Relaxed surfaces of HgTe3Cd2 (P3m1)

Miller indices refer to the conventional cell with roughly a = 4.6 Å, c = 11.3 Å. A slab's termination, or an adsorbate's site, needn't be the most stable one. Unless it was free, the lattice is the bulk crystal's, which may come from another functional.

A (01-14) slab (10 Cd, 5 Hg and 15 Te atoms), relaxed in r2SCAN+rVV10 with the first 6 atoms held:
30
Lattice="4.6124 0 0 0 19.5595 0 0 0 23.6058" pbc="T T F"
Te 0 1.631 11.807
Hg 2.306 3.263 11.805
Te 0 8.157 11.798
Cd 2.306 9.78 11.808
Te 0 14.674 11.802
Cd 2.306 16.301 11.807
Te 0 1.515 6.936
Te 0 8.009 6.975
Te 0 14.548 6.992
Cd 2.306 2.813 7.764
Cd 2.306 9.312 7.779
Hg 2.306 15.848 7.811
Hg 0 0.119 9.354
Cd 0 6.595 9.401
Cd 0 13.114 9.405
Te 2.306 4.948 9.521
Te 2.306 11.461 9.527
Te 2.306 18.001 9.551
Te 2.306 4.971 14.07
Te 2.306 11.474 14.065
Te 2.306 17.98 14.083
Cd 0 0.074 14.211
Hg 0 6.641 14.233
Cd 0 13.125 14.216
Cd 2.306 2.811 15.801
Hg 2.306 9.346 15.836
Cd 2.306 15.838 15.841
Te 0 1.513 16.616
Te 0 14.533 16.64
Te 0 8.043 16.655

A (11-20) slab (10 Cd, 5 Hg and 15 Te atoms), relaxed in r2SCAN+rVV10:
30
Lattice="7.9889 0 0 0 11.282 0 0 0 23.6048" pbc="T T F"
Te 5.311 10.361 6.93
Te 7.96 2.861 6.977
Te 2.61 6.62 6.971
Hg 7.695 0.224 7.772
Cd 2.37 3.985 7.786
Cd 5.014 7.731 7.766
Cd 6.79 3.662 9.4
Cd 1.461 7.431 9.399
Hg 4.158 11.139 9.35
Te 4.117 2.721 9.517
Te 6.767 6.504 9.52
Te 1.448 10.264 9.533
Te 0.075 2.792 11.802
Cd 2.773 3.68 11.802
Te 2.727 6.526 11.802
Cd 5.409 7.456 11.802
Te 5.377 10.291 11.802
Hg 0.06 11.235 11.802
Te 4.117 2.721 14.088
Te 6.767 6.504 14.085
Te 1.448 10.264 14.072
Cd 6.79 3.662 14.205
Cd 1.461 7.431 14.205
Hg 4.158 11.139 14.255
Hg 7.695 0.224 15.833
Cd 2.37 3.985 15.818
Cd 5.014 7.731 15.839
Te 7.96 2.861 16.628
Te 2.61 6.62 16.634
Te 5.311 10.361 16.674

A (10-12) slab (20 Cd, 10 Hg and 30 Te atoms), relaxed in r2SCAN+rVV10 with the first 30 atoms held:
60
Lattice="9.2248 0 0 4.6124 13.8241 0 0 0 30.6819" pbc="T T F"
Te 2.306 0.013 12.084
Te 6.919 0.013 12.084
Te 2.306 4.617 12.087
Te 6.919 4.617 12.087
Te 6.919 9.234 12.081
Te 11.531 9.234 12.081
Cd 4.612 0.02 13.71
Cd 9.225 0.02 13.71
Cd 4.612 4.629 13.71
Cd 9.225 4.629 13.71
Hg 4.612 9.234 13.712
Hg 9.225 9.234 13.712
Te 4.612 2.322 15.344
Te 9.225 2.322 15.344
Te 4.612 6.925 15.347
Te 9.225 6.925 15.347
Te 4.612 11.542 15.341
Te 9.225 11.542 15.341
Cd 2.306 2.329 16.97
Cd 6.919 2.329 16.97
Cd 6.919 6.937 16.97
Cd 11.531 6.937 16.97
Hg 6.919 11.542 16.972
Hg 11.531 11.542 16.972
Te 2.306 0.026 18.6
Te 6.919 0.026 18.6
Te 2.306 4.63 18.603
Te 6.919 4.63 18.603
Te 6.919 9.234 18.607
Te 11.531 9.234 18.607
Hg 9.224 4.628 8.599
Te 9.223 2 8.743
Te 4.61 2.633 8.743
Te 4.609 6.576 8.725
Te 9.221 7.257 8.732
Cd 4.612 9.214 8.705
Cd 9.225 13.823 8.697
Te 9.228 11.186 8.755
Te 4.615 11.852 8.751
Cd 2.306 2.325 10.426
Cd 6.915 2.325 10.426
Hg 2.309 6.921 10.418
Hg 6.908 6.92 10.418
Cd 6.921 11.534 10.431
Cd 11.535 11.535 10.431
Hg 4.618 0.009 20.262
Hg 9.219 0.008 20.262
Cd 4.618 4.633 20.256
Cd 9.219 4.633 20.256
Cd 4.613 9.242 20.258
Cd 9.224 9.242 20.258
Te 4.292 2.331 21.947
Te 9.545 2.331 21.947
Te 4.94 6.934 21.94
Te 8.897 6.934 21.94
Cd 11.531 6.942 21.985
Te 4.284 11.533 21.952
Cd 6.919 11.543 21.999
Te 9.554 11.533 21.952
Hg 6.919 2.341 22.085

A (01-13) slab (10 Cd, 5 Hg and 15 Te atoms), relaxed in r2SCAN+rVV10 with the first 10 atoms held:
30
Lattice="4.6124 0 0 -2.3062 16.4585 0 0 0 27.3908" pbc="T T F"
Te 2.306 4.847 11.75
Cd 0 6.453 11.986
Te 2.306 11.299 12.666
Cd 0 12.909 12.899
Te 0 1.293 13.583
Hg 2.306 2.908 13.809
Te 0 7.755 14.488
Cd 2.306 9.361 14.725
Te 0 14.207 15.404
Cd 2.306 15.817 15.637
Te 2.306 5.412 7.046
Te 2.306 11.957 7.95
Cd 0 6.536 8.011
Te 0 1.943 8.724
Hg 0 13.093 8.995
Cd 2.306 3.498 9.162
Te 0 8.474 10.026
Cd 2.306 10.111 10.044
Hg 0 0.228 10.802
Te 0 14.983 11.019
Te 2.306 4.405 16.28
Hg 0 6.069 16.741
Te 2.306 10.707 17.21
Cd 0 12.323 17.521
Cd 2.306 2.083 17.643
Te 0 0.654 18.254
Hg 2.306 8.401 18.731
Te 0 7 19.379
Cd 2.306 14.641 19.557
Te 0 13.298 20.186
